Relaxed structures from a DFT study of an O vacancy near the interface of amorphous Al2O3 on amorphous InGaZnO4

They can include metastable forms and reference structures, such as a clean host or a free molecule. Learned potentials proposed many of the starting structures, and made any amorphous part.

A reaction's end (Al52Ga20H2In20O157Zn20, charge +2), relaxed in r2SCAN:
271
Lattice="11 0 0 0 11 0 0 0 25.6374" pbc="T T T"
O 7.548 9.255 0.06
O 0.225 9.906 0.166
In 2.494 3.908 0.6
Zn 3.595 0.536 0.741
O 5.628 7.235 0.749
Ga 8.18 3.436 0.791
In 9.399 8.966 0.886
In 10.868 6.081 1.018
Zn 6.791 10.787 0.956
O 8.796 5.137 1.089
Ga 5.625 5.361 1.073
O 1.344 7.727 1.127
In 3.487 7.524 1.168
O 6.165 3.267 1.287
O 3.783 5.377 1.314
O 0.418 0.862 1.744
O 3.132 2.172 1.736
O 3.283 9.812 1.665
Zn 0.072 2.807 1.786
Zn 1.393 9.733 1.838
O 9.201 2.415 1.896
O 0.871 4.503 2.118
O 8.634 10.466 2.345
O 9.632 7.412 2.382
O 5.681 0.236 2.464
Ga 5.765 2.073 2.623
O 6.331 5.571 2.867
Ga 10.184 0.265 2.999
Zn 8.378 5.772 2.977
O 4.237 7.676 3.153
O 0.252 9.681 3.43
Ga 2.815 1.987 3.529
In 4.157 9.848 3.612
O 1.055 6.675 3.686
Zn 8.863 2.777 3.79
O 7.129 2.004 3.864
O 4.577 2.662 3.928
Ga 10.691 7.891 3.87
Zn 4.963 4.683 4.006
Ga 1.265 4.84 3.961
O 1.398 2.938 4.162
O 2.825 0.359 4.332
O 9.325 4.546 4.255
In 6.006 7.318 4.316
In 7.336 10.88 4.277
Zn 2.845 7.053 4.362
O 10.023 1.29 4.528
O 5.95 9.377 4.54
O 3.146 5.09 4.565
O 7.914 6.893 4.974
Zn 1.417 10.092 5.001
O 2.863 8.808 5.157
O 6.176 4.225 5.524
Ga 5.711 2.42 5.555
O 8.711 10.04 5.598
Zn 0.135 2.836 5.665
O 10.619 8.062 5.667
O 0.821 4.86 5.893
In 8.264 5.001 5.971
O 6.61 0.921 6.052
O 4.972 6.769 6.105
In 2.763 4.108 6.461
O 4.114 2.371 6.586
In 8.689 8.209 6.647
In 9.753 0.464 6.661
Zn 0.276 6.526 6.695
O 0.808 10.71 6.735
In 3.872 8.291 6.946
Zn 2.765 0.881 6.987
O 9.706 2.584 7.02
O 1.503 2.498 7.131
O 4.162 10.377 7.315
Zn 5.635 5.383 7.379
O 9.395 6.255 7.366
O 1.751 7.635 7.581
O 7.403 4.42 7.795
O 6.984 8.774 7.792
In 6.375 10.807 7.762
Ga 0.814 9.246 7.882
O 3.982 4.519 8.096
O 8.425 0.393 8.344
O 10.097 8.894 8.448
In 8.048 2.548 8.511
O 6.026 1.883 8.644
Ga 4.351 2.686 8.552
In 0.235 3.041 8.751
Zn 8.505 5.522 9.014
O 3.285 1.146 9.068
O 4.173 8.306 9.062
Ga 3.843 10.204 9.222
O 5.909 6.091 9.264
O 1.923 9.73 9.338
O 10.908 1.091 9.432
O 9.448 3.839 9.609
Zn 2.217 7.579 9.566
In 6.283 8.128 9.65
O 5.636 10.405 9.889
Zn 1.609 0.528 10.014
O 1.685 3.874 9.975
Ga 9.948 7.915 10.036
O 8.283 7.071 10.205
Ga 4.64 5.255 10.281
O 0.44 6.919 10.338
In 9.331 0.171 10.36
O 4.508 3.378 10.399
Zn 5.991 1.393 10.563
O 7.933 1.712 10.637
O 3.153 6.372 10.752
Ga 2.842 2.983 11.198
O 9.711 9.351 11.236
In 1.187 5.321 11.536
O 2.157 1.351 11.64
In 9.169 3.03 11.659
O 3.398 9.337 11.781
Zn 7.465 6.333 11.936
Ga 4.2 7.482 11.947
O 5.388 5.902 11.985
O 5.901 8.442 11.963
O 0.009 3.603 12.232
O 5.158 1.22 12.26
Zn 5.046 10.313 12.254
O 8.12 4.633 12.429
O 10.06 1.006 12.501
O 2.782 4.192 12.563
Ga 0.875 1.222 12.924
Ga 9.799 8.923 13.03
O 8.301 7.756 13.241
O 0.56 8.292 13.322
Ga 2.303 9.142 13.271
Zn 4.332 4.867 13.394
O 0.531 5.61 13.549
O 3.247 7.371 13.497
Ga 5.912 2.032 13.677
O 7.771 2.195 13.727
Ga 6.681 8.458 13.753
O 1.489 10.741 13.867
O 5.86 3.843 14.015
Al 0.095 3.971 14.016
Al 7.737 4.059 14.047
O 6.264 10.206 14.057
O 0.839 2.365 14.329
Al 0.673 6.989 14.528
O 9.531 10.011 14.492
In 9.325 1.141 14.707
O 9.449 3.759 14.79
O 7.471 5.551 15.079
O 3.082 9.243 15.114
O 5.758 7.613 15.239
Al 3.598 7.514 15.311
O 5.341 1.47 15.387
O 4.104 5.715 15.35
O 10.227 7.297 15.47
Al 1.89 10.443 15.604
O 1.938 6.779 15.697
Al 6.213 10.952 15.654
O 3.069 3.409 15.819
Al 5.806 5.725 15.809
O 0.684 4.261 15.927
Al 8.706 6.533 15.942
Al 9.841 9.018 15.921
Al 1.425 2.504 16.045
Al 2.416 5.062 16.064
O 7.866 0.351 16.194
O 2.247 0.973 16.308
O 8.234 8.277 16.331
Al 4.615 2.791 16.396
O 0.435 9.672 16.412
O 10.588 1.915 16.549
Al 9.909 3.647 16.605
O 5.761 4.137 16.775
O 5.554 9.772 16.801
Al 6.556 8.25 16.898
O 9.059 5.237 17.119
O 8.163 2.89 17.161
O 3.921 7.667 17.314
O 6.696 6.412 17.375
Al 7.375 4.424 17.463
Al 7.935 1.24 17.723
Al 4.186 9.323 17.818
O 2.708 10.148 17.767
O 4.292 1.955 17.911
O 2.379 5.269 17.852
Al 2.641 1.051 18.132
O 1.606 2.606 18.062
Al 0.961 9.578 18.128
Al 2.748 6.88 18.407
Al 10.92 1.841 18.549
O 10.468 3.661 18.458
O 6.517 0.646 18.631
O 1.338 7.91 18.696
O 6.807 8.548 18.696
O 10.22 9.139 18.732
O 0.859 0.237 18.837
O 9.332 0.928 18.758
Al 1.3 4.254 18.839
Al 7.284 6.86 19.088
O 7.608 4.688 19.21
Al 9.508 4.987 19.289
O 9.028 6.78 19.322
Al 5.107 1.594 19.451
Al 10.678 7.517 19.472
O 0.289 5.696 19.628
O 4.588 9.376 19.617
Al 6.408 10.053 19.737
Al 9.491 10.435 19.679
O 3.32 0.932 19.894
O 3.593 6.672 19.965
O 6.063 6.358 20.317
O 0.537 2.016 20.415
O 2.302 4.145 20.41
O 5.868 2.93 20.506
O 7.99 10.256 20.499
Al 6.501 4.609 20.595
Al 1.007 0.278 20.705
Al 4.927 7.789 20.696
O 5.562 0.427 20.846
O 2.095 9.798 20.886
Al 3.803 10.54 20.932
O 9.623 4.504 20.979
O 10.43 10.558 21.116
Al 3.045 5.547 21.225
O 10.877 7.709 21.247
O 6.223 8.813 21.441
Al 1.473 2.98 21.476
Al 0.054 5.629 21.582
Al 1.673 8.234 21.756
Al 6.567 1.683 21.852
O 1.735 6.402 21.992
O 3.652 8.169 21.996
Al 7.589 9.688 22.122
O 8.158 2.396 22.258
O 7.104 4.884 22.273
O 4.335 4.893 22.415
O 2.755 2.362 22.531
Al 8.811 4.329 22.502
O 1.036 0.501 22.555
O 0.673 4.075 22.555
O 3.906 10.894 22.787
O 9.799 6.007 22.902
Al 10.568 10.44 22.884
O 6.967 0.131 22.995
O 9.061 9.158 22.963
Al 10.115 7.717 23.126
O 5.526 2.278 23.21
Al 4.066 3.272 23.152
O 0.678 8.864 23.272
Al 2.501 0.789 23.363
Al 5.855 5.452 23.384
Al 4.169 8.256 23.641
O 5.622 7.133 23.723
Al 5.395 0.06 23.834
Al 8.774 1.913 23.852
O 9.477 3.593 24.026
O 10 0.639 24.182
Al 0.203 3.92 24.246
O 5.235 9.409 24.468
H 7.992 6.869 24.592
O 2.83 8.05 24.729
O 3.946 3.212 24.882
O 6.121 4.641 24.918
O 2.173 0.472 25.017
O 10.356 7.594 25.028
O 7.591 2.209 25.14
Al 5.769 2.715 25.124
Al 6.322 8.147 25.11
Al 1.066 8.397 25.058
O 1.039 5.154 25.153
H 7.935 6.45 25.219
O 5.352 0.882 25.426
O 0.623 2.584 25.367
Al 0.45 0.757 25.516

A reaction's end (Al52Ga20H2In20O157Zn20, charge +2), relaxed in r2SCAN:
271
Lattice="11 0 0 0 11 0 0 0 25.6374" pbc="T T T"
O 7.584 9.401 0.034
O 0.24 9.953 0.179
Ga 8.381 3.724 0.318
In 2.613 4.027 0.477
Zn 6.978 0.126 0.74
Zn 3.593 0.585 0.724
O 6.667 6.928 0.777
H 7.595 6.558 0.861
In 9.392 9.024 0.915
In 10.881 6.139 1.047
O 8.85 5.395 1.102
O 3.954 5.567 1.094
O 5.842 3.24 1.227
Ga 5.758 5.196 1.19
In 3.348 7.574 1.175
O 1.27 7.783 1.159
O 3.075 2.275 1.641
O 9.245 2.738 1.612
O 3.307 9.811 1.586
O 0.434 0.938 1.718
Zn 0.154 2.894 1.665
Zn 1.424 9.869 1.83
O 0.993 4.568 2.103
O 5.757 0.258 2.322
O 8.737 10.583 2.318
O 9.664 7.528 2.474
Ga 5.808 2.082 2.606
Ga 10.29 0.293 3.026
O 6.377 5.476 2.976
O 4.35 7.685 3.008
Zn 8.498 5.835 3.092
Ga 2.83 2.046 3.446
Zn 8.883 2.869 3.505
O 0.358 9.756 3.47
In 4.279 9.88 3.485
O 7.233 2.004 3.744
O 1.144 6.752 3.697
O 4.603 2.632 3.923
Ga 1.346 4.902 3.942
Ga 10.785 7.979 3.902
O 2.861 0.348 4.074
Zn 5.03 4.638 4.124
In 7.39 10.889 4.129
O 1.523 3.014 4.248
O 9.411 4.519 4.29
Zn 2.969 7.089 4.317
In 6.06 7.295 4.299
O 10.076 1.429 4.446
O 6.048 9.347 4.41
O 3.218 5.141 4.55
O 7.954 6.822 4.989
Zn 1.591 10.171 5.007
O 3.001 8.843 5.083
O 8.768 10.059 5.475
Ga 5.624 2.361 5.592
Zn 0.076 2.999 5.622
O 6.207 4.123 5.611
O 10.646 8.107 5.703
O 6.5 0.823 5.894
O 0.859 4.936 5.864
In 8.329 4.911 6.023
O 5.016 6.79 6.09
In 2.745 4.082 6.43
In 9.762 0.569 6.471
O 4.04 2.321 6.604
In 8.688 8.226 6.589
Zn 0.295 6.56 6.713
O 0.832 10.753 6.702
O 9.624 2.683 6.945
In 3.879 8.301 6.935
Zn 2.65 0.925 7.128
O 1.414 2.549 7.144
O 4.112 10.397 7.307
Zn 5.647 5.397 7.407
O 9.428 6.289 7.386
O 1.748 7.701 7.575
In 6.336 10.803 7.665
O 7.016 8.785 7.767
O 7.417 4.473 7.853
Ga 0.804 9.305 7.886
O 3.983 4.512 8.038
O 8.409 0.431 8.118
In 8.049 2.569 8.515
O 6.035 1.881 8.604
Ga 4.363 2.711 8.573
O 10.091 9.029 8.559
In 0.227 3.052 8.806
Zn 8.565 5.528 9.049
O 4.172 8.324 9.046
O 3.28 1.168 9.114
Ga 3.846 10.219 9.215
O 5.884 6.122 9.282
O 1.924 9.758 9.344
O 10.925 1.088 9.453
O 9.438 3.804 9.641
Zn 2.235 7.59 9.562
In 6.288 8.149 9.65
O 5.678 10.395 9.794
O 1.699 3.873 9.997
In 9.317 10.95 9.982
Zn 1.602 0.506 10.118
Ga 9.975 7.903 10.089
O 8.3 7.079 10.219
O 0.463 6.901 10.325
O 4.523 3.409 10.39
Ga 4.667 5.281 10.353
Zn 6.075 1.276 10.54
O 8.027 1.536 10.56
O 3.171 6.403 10.767
Ga 2.869 2.982 11.208
O 9.741 9.374 11.25
In 1.188 5.307 11.566
O 2.156 1.373 11.697
In 9.166 2.859 11.72
O 3.369 9.37 11.812
O 5.411 5.933 12.026
Zn 7.509 6.288 11.959
Ga 4.2 7.515 11.964
O 5.875 8.492 11.954
O 5.19 1.228 12.229
O 10.965 3.631 12.246
O 8.106 4.547 12.394
Zn 4.986 10.334 12.38
O 2.818 4.217 12.542
O 10.076 1.052 12.72
Ga 0.897 1.254 13.016
Ga 9.775 8.953 13.049
O 8.283 7.761 13.207
Ga 2.273 9.133 13.303
Zn 4.325 4.902 13.43
O 0.528 8.287 13.362
O 3.242 7.373 13.506
O 0.568 5.603 13.589
Ga 5.891 2.047 13.681
O 7.748 2.186 13.74
Ga 6.666 8.443 13.753
O 1.478 10.739 13.908
O 5.847 3.853 14.032
Al 0.069 3.979 14.039
Al 7.731 4.056 14.047
O 6.223 10.191 14.076
O 0.956 2.466 14.347
O 9.474 9.962 14.543
Al 0.646 6.983 14.574
In 9.291 1.103 14.755
O 9.428 3.774 14.822
O 7.465 5.56 15.065
O 3.082 9.243 15.12
O 5.742 7.608 15.238
Al 3.606 7.516 15.324
O 5.3 1.461 15.382
O 4.094 5.709 15.361
O 10.198 7.243 15.527
Al 1.889 10.43 15.637
O 1.935 6.789 15.724
Al 6.173 10.943 15.671
Al 5.804 5.695 15.815
O 3.052 3.413 15.869
O 0.645 4.273 16.007
Al 8.663 6.498 16.015
Al 9.82 8.972 15.961
Al 1.409 2.513 16.083
Al 2.396 5.061 16.084
O 7.821 0.347 16.214
O 2.228 0.969 16.331
Al 4.586 2.769 16.422
O 8.21 8.249 16.372
O 0.423 9.645 16.413
O 10.543 1.894 16.528
Al 9.859 3.623 16.639
O 5.731 4.112 16.791
O 5.537 9.76 16.825
Al 6.53 8.226 16.927
O 8.111 2.869 17.242
O 8.984 5.198 17.204
O 3.913 7.668 17.304
O 6.651 6.394 17.381
Al 7.289 4.379 17.588
Al 7.912 1.209 17.754
O 2.7 10.128 17.776
O 4.277 1.924 17.94
O 2.366 5.26 17.868
Al 4.181 9.307 17.854
O 1.56 2.583 18.069
Al 0.938 9.554 18.127
Al 2.617 1.034 18.15
Al 2.708 6.892 18.365
O 10.407 3.615 18.486
O 6.499 0.598 18.65
Al 10.896 1.814 18.596
O 1.294 7.895 18.676
O 6.771 8.514 18.726
O 10.189 9.114 18.724
O 0.853 0.207 18.837
O 9.313 0.887 18.779
Al 1.214 4.255 18.797
Al 7.221 6.795 19.138
O 7.453 4.749 19.32
Al 9.426 4.987 19.285
O 8.973 6.783 19.352
Al 5.107 1.563 19.477
Al 10.64 7.488 19.471
O 0.224 5.694 19.569
O 4.587 9.362 19.663
Al 6.401 10.032 19.733
Al 9.48 10.394 19.696
O 3.296 0.905 19.928
O 3.533 6.738 19.924
O 0.51 1.95 20.433
O 2.16 4.107 20.36
O 6.004 6.423 20.389
O 5.926 2.856 20.504
O 7.977 10.197 20.517
Al 1.031 0.226 20.7
Al 6.191 4.662 20.801
Al 4.885 7.787 20.76
O 5.569 0.385 20.873
O 2.105 9.728 20.895
O 9.619 4.492 20.963
Al 3.797 10.514 20.954
Al 3.024 5.489 21.06
O 10.451 10.509 21.112
O 10.874 7.632 21.263
Al 1.45 2.93 21.484
Al 0.043 5.594 21.564
O 6.188 8.778 21.591
Al 6.586 1.674 21.831
O 4.45 4.731 21.835
Al 1.688 8.153 21.767
O 1.752 6.298 21.964
O 3.634 8.091 22.081
Al 7.601 9.648 22.145
O 8.22 2.353 22.29
O 7.168 4.891 22.346
O 1.086 0.475 22.544
Al 8.824 4.172 22.455
O 2.801 2.419 22.55
O 0.551 3.964 22.556
O 3.916 10.876 22.788
Al 10.61 10.389 22.869
O 7.015 0.129 23.03
Al 4.2 3.386 22.966
O 9.871 5.915 22.976
O 9.094 9.142 22.954
O 5.626 2.369 23.171
Al 10.083 7.658 23.167
O 0.681 8.816 23.275
Al 2.545 0.834 23.353
Al 4.152 8.056 23.731
Al 6.646 5.733 23.785
Al 5.397 10.898 23.802
Al 8.675 1.717 23.886
O 5.321 6.796 24.118
H 7.685 7.095 24.062
O 10.026 0.598 24.162
O 9.361 3.557 24.193
Al 0.164 3.956 24.25
O 5.33 9.229 24.409
O 4.124 3.542 24.717
O 2.783 8.087 24.797
O 2.182 0.515 25.001
Al 6.573 8.087 25.022
Al 5.77 2.669 25.065
O 6.744 4.522 25.079
O 1.035 5.186 25.146
O 10.318 7.63 25.058
Al 1.014 8.442 25.07
O 7.553 1.956 25.249
O 5.226 0.869 25.281
O 0.645 2.611 25.304
Al 0.461 0.794 25.478

A reaction's end (Al52Ga20H2In20O157Zn20, charge +2), relaxed in r2SCAN:
271
Lattice="11 0 0 0 11 0 0 0 25.6374" pbc="T T T"
O 7.535 9.262 0.037
O 0.22 9.909 0.156
In 2.486 3.915 0.591
Zn 3.585 0.544 0.74
Ga 8.172 3.45 0.778
O 5.619 7.239 0.75
In 9.386 8.967 0.856
Zn 6.809 10.82 0.934
In 10.858 6.09 1.03
O 8.782 5.15 1.094
Ga 5.615 5.363 1.068
O 1.334 7.733 1.128
In 3.477 7.527 1.158
O 6.15 3.279 1.279
O 3.773 5.38 1.309
O 0.412 0.871 1.726
O 3.12 2.183 1.735
O 3.27 9.819 1.656
Zn 0.068 2.817 1.766
Zn 1.378 9.738 1.836
O 9.198 2.428 1.877
O 0.865 4.509 2.124
O 8.608 10.488 2.283
O 9.608 7.432 2.379
O 5.686 0.247 2.462
Ga 5.748 2.091 2.619
O 6.312 5.577 2.867
Ga 10.153 0.276 2.952
Zn 8.358 5.792 2.98
O 4.202 7.677 3.148
O 0.225 9.7 3.422
Ga 2.79 2.001 3.527
In 4.125 9.851 3.607
O 1.01 6.688 3.692
O 7.125 2.034 3.841
Zn 8.851 2.813 3.764
O 4.555 2.674 3.925
Ga 10.656 7.919 3.873
Zn 4.939 4.694 4.001
Ga 1.25 4.856 3.965
O 1.391 2.96 4.189
In 7.273 10.889 4.207
O 2.796 0.365 4.307
O 9.321 4.571 4.261
In 5.965 7.316 4.314
Zn 2.806 7.066 4.35
O 10.016 1.318 4.467
O 5.91 9.371 4.535
O 3.128 5.11 4.569
O 7.88 6.892 4.966
Zn 1.393 10.119 5.001
O 2.822 8.817 5.149
O 6.154 4.24 5.524
O 8.678 10.031 5.48
Ga 5.672 2.441 5.551
Zn 0.128 2.908 5.69
O 10.577 8.089 5.675
O 0.817 4.898 5.91
O 6.522 0.901 5.981
In 8.252 5.008 5.978
O 4.944 6.79 6.117
In 9.715 0.504 6.488
In 2.755 4.132 6.48
O 4.095 2.39 6.605
In 8.629 8.228 6.595
Zn 0.243 6.557 6.705
O 0.751 10.734 6.726
In 3.815 8.303 6.943
Zn 2.734 0.919 7.027
O 9.68 2.61 6.977
O 1.483 2.524 7.151
O 4.101 10.394 7.304
Zn 5.624 5.407 7.388
O 9.364 6.306 7.38
O 1.687 7.688 7.599
In 6.308 10.812 7.698
O 7.393 4.432 7.796
O 6.981 8.796 7.787
Ga 0.772 9.307 7.916
O 8.388 0.409 8.147
O 3.98 4.537 8.104
In 8.051 2.551 8.498
O 6.035 1.884 8.644
Ga 4.363 2.705 8.58
O 10.058 9.029 8.577
In 0.225 3.035 8.784
Zn 8.503 5.513 9.029
O 4.148 8.326 9.049
O 3.281 1.163 9.095
Ga 3.826 10.223 9.224
O 5.902 6.114 9.266
O 1.907 9.759 9.357
O 10.903 1.107 9.507
O 9.425 3.809 9.614
Zn 2.21 7.602 9.574
In 6.267 8.146 9.652
O 5.649 10.396 9.825
O 1.699 3.864 9.976
In 9.306 10.942 10.002
Zn 1.604 0.534 10.088
Ga 9.947 7.891 10.093
O 8.279 7.064 10.217
Ga 4.644 5.275 10.301
O 0.444 6.904 10.326
O 4.521 3.402 10.403
Zn 6.073 1.302 10.556
O 8.027 1.536 10.573
O 3.16 6.401 10.756
Ga 2.862 2.983 11.207
O 9.717 9.36 11.259
In 1.189 5.31 11.534
O 2.174 1.363 11.689
In 9.19 2.866 11.688
O 3.386 9.366 11.799
Zn 7.494 6.277 11.943
O 5.887 8.48 11.95
O 5.403 5.927 11.993
Ga 4.202 7.505 11.952
O 5.184 1.23 12.235
O 10.989 3.627 12.214
Zn 5.011 10.332 12.337
O 8.123 4.547 12.379
O 2.808 4.222 12.54
O 10.097 1.065 12.723
Ga 0.919 1.245 13.009
Ga 9.792 8.945 13.051
O 8.301 7.744 13.225
O 0.559 8.304 13.334
Ga 2.301 9.152 13.298
Zn 4.335 4.895 13.403
O 3.255 7.385 13.504
O 0.563 5.616 13.554
Ga 5.898 2.056 13.67
O 7.752 2.187 13.735
Ga 6.685 8.451 13.734
O 1.511 10.747 13.921
O 5.86 3.864 14.019
Al 0.108 3.979 13.998
Al 7.756 4.046 14.026
O 6.248 10.197 14.058
O 1.002 2.475 14.322
Al 0.684 6.994 14.535
O 9.506 9.98 14.531
In 9.307 1.124 14.741
O 9.47 3.754 14.78
O 7.492 5.545 15.06
O 3.114 9.249 15.131
O 5.774 7.61 15.232
Al 3.616 7.519 15.318
O 5.325 1.472 15.376
O 4.115 5.724 15.355
O 10.238 7.281 15.481
Al 6.2 10.955 15.65
O 1.95 6.797 15.707
Al 1.923 10.44 15.653
Al 5.824 5.71 15.792
O 3.088 3.436 15.859
Al 8.712 6.523 15.946
Al 9.856 8.996 15.946
O 0.685 4.287 15.972
Al 1.455 2.531 16.056
Al 2.418 5.079 16.081
O 7.847 0.351 16.202
O 2.265 0.99 16.324
Al 4.624 2.792 16.405
O 8.247 8.26 16.355
O 0.45 9.66 16.426
O 10.611 1.917 16.529
Al 9.933 3.652 16.596
O 5.78 4.129 16.77
O 5.56 9.772 16.802
Al 6.561 8.245 16.893
O 9.062 5.228 17.123
O 8.178 2.88 17.158
O 3.934 7.668 17.325
O 6.701 6.405 17.367
Al 7.387 4.411 17.462
Al 7.933 1.238 17.729
Al 4.194 9.325 17.82
O 2.711 10.147 17.756
O 4.305 1.956 17.919
O 2.388 5.28 17.869
Al 2.65 1.061 18.14
O 1.612 2.61 18.077
Al 0.966 9.575 18.142
Al 2.757 6.888 18.416
Al 10.926 1.84 18.546
O 10.468 3.653 18.463
O 6.521 0.644 18.642
O 9.339 0.919 18.748
O 1.345 7.913 18.716
O 6.801 8.544 18.698
O 10.22 9.134 18.733
O 0.866 0.237 18.841
Al 1.298 4.261 18.837
Al 7.282 6.856 19.079
O 7.608 4.678 19.209
Al 9.506 4.981 19.285
O 9.025 6.775 19.32
Al 5.111 1.592 19.459
Al 10.674 7.512 19.473
O 0.284 5.696 19.627
O 4.587 9.379 19.62
Al 6.409 10.05 19.738
Al 9.489 10.431 19.678
O 3.325 0.931 19.898
O 3.599 6.674 19.974
O 6.066 6.356 20.315
O 0.532 2.013 20.42
O 2.295 4.148 20.413
O 5.867 2.929 20.512
O 7.99 10.253 20.502
Al 6.502 4.608 20.593
Al 1.002 0.279 20.708
Al 4.93 7.788 20.697
O 5.564 0.425 20.854
O 2.09 9.801 20.886
Al 3.802 10.538 20.934
O 9.618 4.505 20.98
O 10.428 10.555 21.116
Al 3.042 5.548 21.226
O 10.869 7.705 21.249
O 6.223 8.812 21.447
Al 1.465 2.984 21.476
Al 0.049 5.63 21.579
Al 1.669 8.236 21.752
Al 6.564 1.683 21.855
O 1.732 6.404 21.991
O 3.647 8.178 21.993
Al 7.587 9.69 22.125
O 8.155 2.397 22.26
O 7.101 4.886 22.273
O 4.331 4.896 22.415
O 2.748 2.365 22.529
Al 8.807 4.333 22.503
O 1.03 0.499 22.559
O 0.665 4.078 22.557
O 3.901 10.898 22.787
O 9.796 6.005 22.904
Al 10.563 10.438 22.883
O 6.964 0.131 23.002
O 9.06 9.159 22.965
Al 4.061 3.274 23.147
Al 10.111 7.716 23.121
O 5.521 2.28 23.211
O 0.673 8.863 23.269
Al 2.497 0.792 23.36
Al 5.85 5.457 23.381
Al 4.157 8.258 23.639
O 5.609 7.136 23.723
Al 5.387 0.06 23.834
Al 8.767 1.914 23.854
O 9.465 3.598 24.033
O 9.993 0.642 24.181
Al 0.193 3.932 24.245
O 5.215 9.412 24.47
H 7.978 6.866 24.583
O 2.819 8.045 24.726
O 3.94 3.217 24.878
O 6.118 4.645 24.914
O 2.171 0.478 25.014
O 10.35 7.594 25.025
O 7.581 2.206 25.142
Al 5.76 2.719 25.119
Al 6.306 8.152 25.108
Al 1.058 8.397 25.054
O 1.025 5.163 25.159
H 7.937 6.45 25.214
O 5.345 0.886 25.427
O 0.621 2.592 25.357
Al 0.446 0.761 25.503
